Trigonal Zr4Ga2CN from first principles

This crystal was built from Ti4Ga2CN (P-3m1; itself a constructed crystal) by replacing Ti by Zr.

r2SCAN: meta-GGA DFT (our DFT code), gave the structure
PBEsol: plane-wave DFT (our DFT code), relaxed for itself
PET-MAD-S 1.6: machine-learned potential, relaxed for itself

Computing times, on virtual CPUs of a shared AMD EPYC server
Method | k-points | One run
r2SCAN (our DFT code) | 15×15×3 | 70 s on 1 CPU
PBEsol (our DFT code) | 15×15×3 | 32 s on 1 CPU
SCAN+rVV10 (VASP) | 15×15×3 | not given
LAK (VASP) | 15×15×3 | not given
HSE06 (our DFT code) | 12×12×3 | 33 s on 8 CPUs
HSE12s (our DFT code) | 12×12×3 | 35 s on 8 CPUs
PET-MAD-S 1.6 | n/a | under 1 s on 1 CPU
One run is the wall time to compute the 8-atom cell from scratch, at fixed geometry with those k-points, plus any analysis of its bands, orbitals and charges, which differs between methods.

The formation energy's elemental references include diamond-cubic C. The resistivity is only the part that phonons cause in a perfect, ordered crystal, by the Boltzmann equation with harmonic phonons and no thermal expansion. In tests, half of 74 compounds measured 1.1 to 2 times r2SCAN's value, or 1.2 to 2.1 times PBEsol's, in part from their defects. A quarter measured more, carbides often several times as much, and a few about a third less than was computed. The mean over directions is the inverse of the mean conductivity, and is near a polycrystal's value.

The crystal is trigonal (P-3m1). Its primitive cell in POSCAR format:
Zr4Ga2CN
1.0
3.308 0 0
-1.654 2.8648 0
0 0 13.9821
C N Zr Ga
1 1 4 2
Direct
0 0 0
0 0 0.5
0.3333 0.6667 0.0907
0.6667 0.3333 0.9093
0.3333 0.6667 0.4114
0.6667 0.3333 0.5886
0.3333 0.6667 0.7477
0.6667 0.3333 0.2523

At 0 K, r2SCAN finds no imaginary vibration in a supercell of 400 atoms, though PET-MAD-S 1.6 finds a vibration that is very soft or unstable.

Method | Formation energy (eV/atom) | Volume per atom (Å³) | Resistivity from phonons at 300 K (mean over directions), in μΩ cm | Bulk modulus (GPa)
r2SCAN | −1.074 | 16.56 | 32.9 | n/a
PBEsol | −1.046 | 16.18 | 30.4 | 145
PET-MAD-S 1.6 | −1.075 | 16.57 | n/a | 130

It has no band gap in r2SCAN, and the states at the Fermi level are mainly Zr d. It has none in HSE06 or HSE12s either.